Relaxed structures from a DFT study of an O vacancy near the interface of Al2O3 on Si(001)

They can include metastable forms and reference structures, such as a clean host or a free molecule. Learned potentials proposed many of the starting structures, and made any amorphous part.

A periodic cell (Al54H4O92Si104, charge +1, net moment 1 μB), relaxed in r2SCAN:
254
Lattice="10.8885 0 0 0 10.8885 0 0.0498 0.3116 31.9149" pbc="T T T"
O 4.034 7.057 0.093
Si 8.358 2.556 0.546
Si 0.247 5.275 0.52
Si 5.108 5.891 0.532
Si 5.999 10.41 0.485
Si 7.728 8.737 0.632
Si 10.69 0.412 0.685
Si 2.563 3.169 0.689
Si 3.044 8.224 0.699
Si 6.862 1.309 1.841
Si 1.387 6.935 1.807
Si 6.804 6.945 1.839
Si 9.571 4.136 1.865
Si 9.489 9.663 1.88
Si 1.428 1.527 1.953
Si 4.104 4.313 1.983
Si 4.308 9.649 1.99
Si 2.838 0.124 3.23
Si 5.511 2.806 3.156
Si 8.207 5.557 3.161
Si 0.031 8.28 3.175
Si 8.203 0.104 3.349
Si 0.004 2.826 3.325
Si 2.707 5.629 3.316
Si 5.536 8.238 3.372
Si 6.859 4.18 4.547
Si 4.155 1.499 4.603
Si 1.384 4.212 4.65
Si 9.559 6.919 4.568
Si 1.417 9.637 4.555
Si 9.567 1.464 4.687
Si 4.107 6.924 4.681
Si 6.879 9.606 4.711
Si 0.072 0.085 5.973
Si 5.488 0.119 6
Si 2.77 2.833 5.974
Si 8.194 2.85 5.989
Si 5.493 5.52 5.956
Si 0.019 5.573 5.984
Si 8.244 8.243 6.02
Si 2.746 8.297 5.992
Si 1.418 1.453 7.344
Si 4.138 4.178 7.334
Si 6.849 6.877 7.348
Si 6.854 1.476 7.367
Si 9.561 4.201 7.356
Si 1.398 6.92 7.358
Si 4.114 9.64 7.357
Si 9.61 9.622 7.352
Si 2.757 0.092 8.729
Si 8.239 0.097 8.705
Si 0.039 2.812 8.7
Si 5.48 2.834 8.717
Si 2.78 5.535 8.693
Si 8.206 5.542 8.732
Si 0.053 8.277 8.732
Si 5.484 8.257 8.7
Si 4.131 1.453 10.06
Si 9.583 1.451 10.103
Si 1.413 4.169 10.053
Si 6.851 4.177 10.093
Si 4.138 6.881 10.078
Si 9.563 6.93 10.077
Si 1.399 9.621 10.117
Si 6.871 9.614 10.056
Si 5.528 0.115 11.392
Si 2.752 2.779 11.414
Si 0.048 5.554 11.384
Si 2.763 8.223 11.435
Si 8.188 2.797 11.454
Si 5.532 5.56 11.467
Si 8.204 8.268 11.467
Si 0.037 10.975 11.503
Si 4.163 4.114 12.719
Si 9.553 4.228 12.726
Si 4.191 9.601 12.69
Si 1.379 6.866 12.806
Si 1.427 1.444 12.856
Si 6.852 1.42 12.856
Si 6.891 6.917 12.894
Si 9.517 9.629 12.878
Si 2.805 5.445 14.031
Si 10.861 2.876 14.07
Si 2.87 10.879 14.089
Si 5.48 2.804 14.169
Si 8.278 5.513 14.225
Si 10.876 8.211 14.179
Si 5.507 8.361 14.162
Si 8.155 10.979 14.317
Si 4.129 6.87 15.305
Si 1.447 4.112 15.409
Si 1.43 9.566 15.422
Si 4.165 1.374 15.527
Si 9.526 1.604 15.544
Si 6.863 4.138 15.544
Si 9.563 6.909 15.692
Si 6.759 9.64 15.774
Si 0.484 0.535 16.44
Si 2.213 2.159 16.44
Si 0.416 5.71 16.735
Si 5.713 5.828 16.654
Si 2.656 8.025 16.669
Si 8.026 2.709 17.044
Si 5.638 0.435 17.12
Si 7.953 8.046 17.058
O 6.838 6.843 17.374
O 1.558 6.858 17.441
O 7.021 1.385 17.561
H 4.918 5.237 17.746
O 3.625 8.681 17.772
H 0.175 0.279 17.889
O 2.389 2.288 18.146
O 0.268 4.956 18.255
O 8.555 8.699 18.42
O 8.423 3.338 18.471
O 5.216 0.442 18.777
Al 1.241 3.531 18.8
Al 1.67 0.843 19.192
Al 1.33 6.282 19.261
O 1.602 10.023 19.305
Al 7.079 0.948 19.423
Al 3.823 8.373 19.444
O 8.868 0.659 19.627
O 0.449 2.148 19.594
O 5.505 7.705 19.628
O 2.264 4.728 19.658
O 5.239 4.855 19.815
O 7.936 5.626 19.869
Al 8.711 9.659 19.9
Al 6.262 6.187 20.028
O 2.357 7.553 19.988
Al 7.832 3.808 20.127
O 10.816 7.02 20.113
O 6.687 2.409 20.299
O 7.006 10.219 20.322
Al 4.411 0.313 20.427
Al 0.973 8.795 20.4
O 2.842 1.118 20.523
Al 9.954 1.67 20.58
Al 3.781 4.541 20.59
Al 9.165 6.648 20.707
O 4.331 9.497 20.707
O 10.244 9.563 20.763
Al 6.073 8.812 20.944
O 9.332 3.28 21.141
O 8.135 8.114 21.094
O 4.047 3.122 21.619
O 6.156 6.611 21.8
O 5.312 0.818 21.86
O 10.635 0.948 22.024
Al 2.582 2.122 21.955
Al 5.856 2.581 22.02
O 1.36 3.507 22.026
O 7.014 4.091 22.04
O 3.395 5.636 21.993
O 1.402 9.263 22.143
O 9.228 5.658 22.195
Al 10.528 4.363 22.324
Al 10.614 10.033 22.49
Al 4.689 6.538 22.743
O 6.253 9.18 22.716
Al 6.721 10.991 22.845
O 7.436 1.715 22.866
Al 8.205 8.459 22.885
Al 8.33 3.169 23.031
Al 2.187 4.797 22.955
Al 7.186 5.597 23.113
O 0.717 5.694 23.067
O 10.003 8.338 23.189
O 8.394 10.245 23.19
O 2.049 1.215 23.346
O 4.014 8.014 23.285
Al 2.466 8.822 23.424
O 10.073 3.112 23.568
Al 0.271 1.657 23.7
O 5.335 2.783 23.915
O 5.459 5.579 23.976
Al 10.911 7.06 23.992
O 7.664 7.157 23.954
Al 5.02 9.267 24.241
O 10.697 10.836 24.247
O 2.936 4.066 24.336
O 7.971 4.402 24.311
O 3.273 9.976 24.525
O 5.823 10.894 24.462
O 1.495 7.913 24.602
Al 4.694 4.211 24.67
Al 9.071 10.505 24.828
Al 2.23 0.524 25.091
Al 5.135 1.48 25.052
O 1.016 2.008 25.445
O 10.246 6.189 25.368
Al 8.863 5.1 25.623
O 5.69 8.338 25.625
O 3.5 1.662 25.678
Al 7.37 7.696 25.652
O 8.508 9.075 25.673
Al 2.291 3.199 25.881
O 8.55 0.658 26.154
Al 1.957 8.416 26.276
O 4.427 4.35 26.441
O 7.688 6.112 26.444
O 1.504 10.218 26.401
O 5.898 2.069 26.54
O 1.834 4.962 26.456
O 9.866 4.237 26.816
O 3.452 7.454 26.761
Al 0.274 5.73 26.931
Al 3.354 5.712 27.07
Al 7.359 1.401 27.177
O 0.77 7.508 27.21
Al 5.171 8.128 27.41
Al 8.217 9.765 27.359
Al 4.705 2.872 27.653
O 7.245 8.294 27.661
Al 0.431 10.878 27.707
O 2.705 2.93 27.757
O 9.946 9.73 27.896
Al 9.683 2.983 28.008
O 7.968 2.665 28.184
Al 7.598 6.592 28.181
O 7.047 10.901 28.191
O 10.608 1.511 28.338
O 5.637 6.559 28.255
O 4.672 9.451 28.353
O 9.424 6.878 28.524
Al 10.606 8.143 28.496
O 4.422 1.362 28.738
O 0.529 5.209 28.677
O 3.298 5.294 28.85
Al 2.693 1.543 28.95
O 5.586 3.794 28.919
O 1.801 10.932 28.91
Al 1.904 4.192 29.002
Al 5.447 10.766 29.115
O 7.95 5.223 29.293
Al 4.991 5.412 29.416
Al 7.259 3.641 29.536
Al 9.806 5.402 29.629
O 9.921 3.515 29.691
O 1.64 2.657 29.928
O 0.537 8.596 29.882
Al 10.831 2.05 30.203
Al 1.406 9.937 30.371
O 5.702 10.921 30.826
O 0.399 0.409 31.031
O 5.533 5.529 31.027
O 7.533 3.142 31.144
O 10.31 6.015 31.16
H 8.195 8.668 31.159
H 3.44 2.858 31.529
O 2.642 9.576 31.464
O 9.775 1.954 31.87
O 1.516 4.542 31.905

A periodic cell (Al54H4O92Si104, charge +2), relaxed in r2SCAN:
254
Lattice="10.8885 0 0 0 10.8885 0 0.0498 0.3116 31.9149" pbc="T T T"
O 4.034 7.068 0.096
Si 8.361 2.563 0.544
Si 0.255 5.287 0.524
Si 5.106 5.9 0.532
Si 6 10.425 0.485
Si 7.724 8.748 0.626
Si 10.69 0.419 0.687
Si 2.567 3.177 0.69
Si 3.05 8.238 0.702
Si 6.86 1.322 1.839
Si 1.388 6.95 1.805
Si 6.802 6.956 1.834
Si 9.57 4.148 1.86
Si 9.483 9.672 1.876
Si 1.427 1.538 1.952
Si 4.102 4.325 1.984
Si 4.31 9.665 1.991
Si 2.833 0.135 3.226
Si 5.506 2.817 3.15
Si 8.203 5.567 3.151
Si 0.025 8.291 3.168
Si 8.197 0.113 3.342
Si 10.887 2.836 3.317
Si 2.703 5.642 3.31
Si 5.534 8.248 3.366
Si 6.85 4.194 4.536
Si 1.407 9.651 4.546
Si 4.146 1.513 4.595
Si 1.375 4.226 4.637
Si 9.55 6.932 4.557
Si 9.557 1.477 4.676
Si 4.098 6.938 4.67
Si 6.872 9.618 4.702
Si 5.481 5.534 5.941
Si 0.058 0.099 5.96
Si 5.477 0.13 5.985
Si 2.757 2.849 5.961
Si 8.18 2.862 5.973
Si 0.009 5.585 5.968
Si 2.734 8.309 5.978
Si 8.233 8.255 6.008
Si 1.4 1.471 7.327
Si 6.837 1.489 7.35
Si 4.12 4.198 7.319
Si 9.548 4.213 7.333
Si 1.382 6.935 7.34
Si 6.832 6.891 7.33
Si 9.593 9.638 7.338
Si 4.099 9.654 7.339
Si 2.738 0.106 8.703
Si 8.217 0.109 8.689
Si 0.015 2.826 8.682
Si 5.46 2.848 8.692
Si 2.76 5.555 8.678
Si 8.192 5.553 8.703
Si 0.036 8.292 8.711
Si 5.467 8.272 8.681
Si 4.104 1.47 10.031
Si 1.383 4.19 10.029
Si 9.537 6.949 10.047
Si 6.845 9.63 10.041
Si 9.558 1.462 10.086
Si 6.839 4.186 10.057
Si 4.115 6.907 10.061
Si 1.379 9.642 10.09
Si 5.495 0.135 11.37
Si 2.714 2.788 11.381
Si 8.156 2.804 11.434
Si 5.52 5.569 11.419
Si 10.903 5.579 11.357
Si 2.742 8.261 11.42
Si 8.185 8.284 11.448
Si 10.899 10.98 11.482
Si 4.152 4.121 12.65
Si 9.526 4.237 12.692
Si 4.146 9.657 12.692
Si 6.819 1.423 12.841
Si 1.387 1.454 12.829
Si 1.341 6.907 12.769
Si 6.862 6.925 12.854
Si 9.501 9.634 12.87
Si 2.786 5.458 13.929
Si 10.823 2.89 14.049
Si 5.403 2.793 14.134
Si 5.487 8.386 14.12
Si 2.818 10.923 14.125
Si 8.244 5.517 14.198
Si 10.859 8.238 14.205
Si 8.137 10.982 14.304
Si 4.013 6.949 15.21
Si 1.457 4.143 15.315
Si 9.496 1.62 15.534
Si 6.803 4.114 15.481
Si 1.377 9.635 15.483
Si 4.082 1.434 15.582
Si 9.563 6.857 15.684
Si 6.728 9.63 15.757
Si 0.448 0.619 16.52
Si 5.609 5.85 16.452
Si 2.181 2.308 16.629
Si 0.471 5.67 16.728
Si 2.594 8.047 16.703
Si 7.936 2.692 17.021
Si 7.981 8.049 17.034
Si 5.572 0.411 17.132
O 6.746 6.826 17.377
O 1.516 6.892 17.443
O 6.989 1.32 17.528
H 4.892 5.415 17.704
O 3.635 8.533 17.826
H 0.082 0.367 17.94
O 0.457 4.838 18.122
O 2.325 2.473 18.284
O 8.214 3.361 18.438
O 8.559 8.625 18.423
O 5.144 0.405 18.751
Al 6.22 6.126 19.032
O 1.759 10.238 19.228
Al 1.764 1.064 19.295
Al 1.443 6.154 19.324
Al 7.103 0.88 19.4
Al 1.157 3.763 19.448
O 2.683 4.85 19.456
Al 3.77 8.312 19.515
O 8.878 0.577 19.644
O 0.415 2.168 19.724
O 5.571 4.652 19.689
O 7.827 5.671 19.656
O 5.396 7.521 19.736
Al 8.736 9.593 19.915
O 2.107 7.672 20.005
Al 7.515 3.831 20.08
O 6.949 10.126 20.166
O 6.65 2.267 20.336
O 0.347 5.225 20.431
Al 1.175 9.181 20.44
Al 4.495 0.279 20.468
Al 4.059 4.513 20.524
O 2.976 1.155 20.587
Al 9.862 1.699 20.609
O 4.341 9.444 20.727
O 10.339 9.418 20.71
O 9.135 3.283 21.048
Al 6.107 8.756 20.983
Al 8.071 6.509 21.11
O 8.089 8.256 21.182
O 4.278 3.134 21.603
O 1.688 3.521 21.76
O 5.358 0.748 21.949
O 3.583 5.657 21.893
O 6.407 6.603 21.917
O 10.557 0.897 22.009
Al 2.817 2.171 22.016
Al 10.518 4.663 21.973
Al 5.942 2.526 22.103
O 6.98 4.087 22.077
O 1.481 9.423 22.19
O 9.025 5.685 22.285
Al 10.61 10.026 22.539
Al 4.837 6.547 22.725
Al 2.243 4.852 22.797
O 6.293 9.197 22.77
O 7.51 1.736 22.911
Al 8.459 3.216 22.896
O 0.769 5.76 23.005
Al 8.222 8.499 23.037
Al 6.77 11.012 22.961
O 10.04 8.356 23.229
O 8.448 10.274 23.248
O 2.082 1.264 23.315
O 10.255 3.263 23.274
Al 7.2 5.518 23.334
O 4.074 8.003 23.277
Al 2.531 8.837 23.445
Al 0.31 1.74 23.601
O 5.332 2.747 23.951
O 5.48 5.567 24.027
Al 0.078 7.059 24.011
O 7.709 7.157 24.077
O 2.924 4.106 24.244
Al 5.056 9.272 24.287
O 10.76 10.892 24.254
O 8.053 4.299 24.366
O 3.313 9.999 24.536
Al 4.661 4.191 24.65
O 1.537 7.942 24.605
O 5.872 10.894 24.553
Al 9.145 10.574 24.884
Al 2.191 0.556 25.066
Al 5.12 1.466 25.109
O 0.998 2.073 25.383
O 10.28 6.195 25.377
O 3.471 1.683 25.674
Al 8.91 5.091 25.652
O 5.715 8.337 25.666
O 8.53 9.136 25.694
Al 2.277 3.244 25.839
Al 7.412 7.722 25.755
O 8.609 0.725 26.193
Al 1.971 8.442 26.289
O 4.397 4.342 26.418
O 1.844 4.989 26.431
O 1.507 10.245 26.401
O 7.723 6.093 26.482
O 5.889 2.073 26.576
O 9.914 4.244 26.842
O 3.46 7.468 26.774
Al 0.295 5.746 26.949
Al 3.354 5.72 27.061
Al 7.371 1.429 27.187
O 0.786 7.531 27.218
Al 5.155 8.13 27.425
Al 8.245 9.79 27.397
Al 4.692 2.891 27.664
O 7.306 8.294 27.671
Al 0.447 10.884 27.727
O 2.693 2.943 27.758
O 9.968 9.738 27.93
Al 9.701 2.984 28.018
O 7.982 2.689 28.195
Al 7.625 6.588 28.212
O 7.062 10.919 28.196
O 5.661 6.581 28.271
O 10.631 1.518 28.354
O 4.691 9.465 28.362
O 9.454 6.872 28.534
Al 10.628 8.145 28.52
O 4.421 1.379 28.748
O 0.563 5.228 28.693
O 3.314 5.303 28.84
Al 2.693 1.553 28.949
O 5.594 3.815 28.914
O 1.817 10.932 28.921
Al 1.923 4.195 29.013
Al 5.455 10.789 29.117
O 7.967 5.235 29.331
Al 4.999 5.428 29.417
Al 7.262 3.656 29.542
Al 9.831 5.403 29.64
O 9.945 3.525 29.7
O 1.658 2.662 29.947
O 0.558 8.592 29.909
Al 10.848 2.06 30.212
Al 1.417 9.945 30.383
O 5.708 10.94 30.829
O 0.404 0.415 31.038
O 5.531 5.534 31.032
O 7.532 3.139 31.145
O 10.317 6.031 31.17
H 8.192 8.68 31.154
H 3.454 2.868 31.538
O 2.657 9.6 31.477
O 9.779 1.961 31.877
O 1.522 4.553 31.912

A periodic cell (Al54H4O92Si104), relaxed in r2SCAN:
254
Lattice="10.8885 0 0 0 10.8885 0 0.0498 0.3116 31.9149" pbc="T T T"
O 1.428 4.198 0.039
O 4.001 7.041 0.104
Si 8.338 2.559 0.54
Si 0.225 5.266 0.548
Si 5.084 5.88 0.538
Si 5.977 10.407 0.49
Si 7.698 8.722 0.642
Si 10.674 0.426 0.68
Si 2.533 3.143 0.726
Si 3.018 8.214 0.711
Si 6.845 1.302 1.844
Si 1.366 6.923 1.831
Si 9.538 4.127 1.884
Si 6.773 6.931 1.856
Si 9.471 9.656 1.871
Si 1.395 1.51 1.991
Si 4.085 4.296 1.995
Si 4.284 9.637 2.002
Si 5.484 2.783 3.172
Si 8.169 5.537 3.183
Si 10.885 8.264 3.188
Si 2.805 0.095 3.254
Si 10.854 2.809 3.35
Si 2.683 5.605 3.335
Si 8.18 0.083 3.354
Si 5.502 8.219 3.39
Si 4.125 1.47 4.623
Si 6.827 4.152 4.572
Si 9.526 6.896 4.587
Si 1.384 9.607 4.579
Si 9.534 1.436 4.71
Si 1.355 4.187 4.672
Si 4.078 6.897 4.705
Si 6.853 9.582 4.725
Si 5.455 0.084 6.021
Si 2.735 2.797 5.998
Si 8.156 2.815 6.015
Si 5.457 5.485 5.984
Si 10.872 5.542 6.006
Si 8.206 8.21 6.045
Si 2.707 8.26 6.017
Si 0.035 10.94 6
Si 1.384 1.413 7.376
Si 6.818 1.437 7.395
Si 4.101 4.137 7.363
Si 9.527 4.162 7.381
Si 6.813 6.836 7.379
Si 1.36 6.881 7.387
Si 4.078 9.599 7.381
Si 9.574 9.582 7.382
Si 5.441 2.786 8.748
Si 10.887 2.768 8.73
Si 2.735 5.488 8.721
Si 5.438 8.208 8.73
Si 8.198 10.939 8.735
Si 8.168 5.493 8.764
Si 10.9 8.23 8.767
Si 2.719 10.93 8.762
Si 4.095 1.398 10.094
Si 9.545 1.399 10.134
Si 1.372 4.12 10.085
Si 6.816 4.119 10.128
Si 4.091 6.826 10.111
Si 9.522 6.878 10.115
Si 6.828 9.56 10.083
Si 1.359 9.568 10.156
Si 2.704 2.718 11.435
Si 10.893 5.495 11.422
Si 5.488 10.94 11.428
Si 8.144 2.727 11.493
Si 5.488 5.5 11.492
Si 2.707 8.155 11.477
Si 8.152 8.213 11.494
Si 10.885 10.924 11.539
Si 4.12 4.044 12.737
Si 4.145 9.532 12.719
Si 9.514 4.156 12.76
Si 6.816 1.338 12.908
Si 1.39 1.393 12.893
Si 1.32 6.801 12.865
Si 6.842 6.856 12.924
Si 9.46 9.574 12.907
Si 10.83 2.81 14.109
Si 2.756 5.358 14.053
Si 2.822 10.816 14.101
Si 5.424 2.718 14.187
Si 8.222 5.444 14.232
Si 10.79 8.149 14.217
Si 5.456 8.289 14.195
Si 8.112 10.894 14.389
Si 4.067 6.801 15.323
Si 1.36 9.519 15.423
Si 1.411 4.041 15.45
Si 6.824 4.053 15.537
Si 4.147 1.266 15.552
Si 9.502 1.534 15.59
Si 9.472 6.819 15.729
Si 6.692 9.528 15.849
Si 2.189 2.076 16.416
Si 0.45 0.463 16.526
Si 2.566 7.963 16.647
Si 0.393 5.702 16.713
Si 5.623 5.695 16.651
Si 7.977 2.638 17.043
Si 7.855 7.893 17.131
Si 5.614 0.355 17.157
O 1.471 6.867 17.483
O 7 1.304 17.601
H 4.77 5.013 17.641
O 6.71 6.66 17.609
O 3.549 8.646 17.713
H 0.093 10.994 17.941
O 2.513 2.329 18.106
O 0.235 4.945 18.213
O 8.35 3.32 18.449
O 8.522 8.546 18.473
Al 1.294 3.567 18.654
O 5.196 0.362 18.824
Al 1.82 0.993 19.159
O 1.949 10.168 19.285
Al 1.243 6.188 19.354
Al 3.687 8.504 19.405
Al 7.076 0.875 19.463
O 0.491 2.186 19.507
O 2.356 4.749 19.535
O 5.363 7.829 19.522
Al 6.269 6.327 19.638
O 8.872 0.593 19.669
O 5.316 4.915 19.74
O 7.907 5.642 19.843
Al 8.733 9.564 19.929
O 2.124 7.659 19.979
Al 7.736 3.831 20.087
O 6.673 2.372 20.294
O 7.003 10.121 20.354
Al 4.404 0.318 20.481
Al 9.966 1.731 20.496
Al 3.849 4.602 20.516
O 10.788 6.02 20.544
Al 1.216 9.147 20.46
O 2.905 1.246 20.553
O 10.393 9.499 20.665
Al 9.104 6.504 20.795
O 4.231 9.5 20.804
Al 5.96 8.739 20.998
O 9.3 3.328 21.051
O 8.336 8.099 21.126
O 4.129 3.227 21.608
O 6.127 6.857 21.617
O 5.34 0.84 21.884
O 10.648 0.978 21.942
Al 2.641 2.275 21.947
O 1.439 3.645 21.924
O 3.412 5.739 21.896
Al 5.891 2.619 22.021
O 6.999 4.132 22
Al 10.585 4.59 22.07
O 1.475 9.463 22.205
O 9.043 5.642 22.35
Al 10.609 10.097 22.487
Al 4.732 6.619 22.636
O 6.294 9.235 22.743
Al 6.779 11.04 22.824
O 7.501 1.774 22.852
Al 8.421 3.256 22.931
Al 2.208 4.919 22.901
Al 8.254 8.483 22.887
Al 7.267 5.611 23.102
O 0.735 5.791 23.097
O 8.471 10.284 23.132
O 10.064 8.404 23.216
O 2.069 1.343 23.312
O 4.046 8.053 23.316
O 10.17 3.247 23.41
Al 2.525 8.904 23.457
Al 0.289 1.771 23.614
O 5.505 5.624 23.842
O 5.355 2.828 23.895
Al 0.068 7.129 24.034
O 7.663 7.205 23.954
Al 5.08 9.326 24.24
O 10.713 10.955 24.218
O 2.968 4.175 24.284
O 7.965 4.373 24.334
O 3.329 10.079 24.517
O 5.899 10.953 24.474
Al 4.734 4.286 24.603
O 1.537 8.001 24.622
Al 9.096 10.581 24.8
Al 5.163 1.532 25.03
Al 2.238 0.622 25.05
O 1.036 2.099 25.413
O 10.252 6.261 25.393
O 3.523 1.744 25.645
Al 8.881 5.127 25.597
Al 7.399 7.745 25.647
O 5.72 8.393 25.636
O 8.525 9.142 25.636
Al 2.32 3.281 25.822
O 8.575 0.699 26.16
Al 1.989 8.487 26.294
O 4.458 4.425 26.388
O 1.852 5.022 26.449
O 7.713 6.154 26.434
O 1.53 10.294 26.385
O 5.917 2.122 26.525
O 9.889 4.284 26.81
O 3.481 7.516 26.764
Al 0.282 5.786 26.933
Al 3.381 5.771 27.036
Al 7.374 1.454 27.163
O 0.803 7.568 27.22
Al 8.242 9.832 27.326
Al 5.202 8.181 27.407
Al 4.723 2.931 27.617
O 7.296 8.346 27.647
O 2.745 2.984 27.726
Al 0.454 10.931 27.694
O 9.97 9.78 27.873
Al 9.704 3.028 27.998
O 7.989 2.711 28.175
Al 7.63 6.636 28.168
O 7.064 10.954 28.182
O 10.632 1.558 28.332
O 5.676 6.621 28.263
O 4.696 9.498 28.355
O 9.456 6.912 28.517
Al 10.617 8.197 28.489
O 4.448 1.413 28.722
O 0.551 5.252 28.675
O 3.326 5.347 28.816
Al 2.719 1.592 28.922
O 5.608 3.847 28.888
Al 1.936 4.235 28.943
O 1.825 10.976 28.907
Al 5.469 10.818 29.109
O 7.97 5.269 29.294
Al 5.012 5.46 29.399
Al 7.275 3.685 29.525
Al 9.83 5.438 29.63
O 9.936 3.554 29.688
O 1.665 2.712 29.891
O 0.521 8.658 29.888
Al 10.859 2.1 30.197
Al 1.419 9.982 30.37
O 5.694 10.941 30.83
O 0.426 0.463 31.031
O 5.518 5.538 31.025
O 7.528 3.163 31.131
O 10.317 6.028 31.175
H 8.153 8.644 31.169
O 2.629 9.571 31.476
H 3.393 2.81 31.566
O 9.763 1.968 31.863
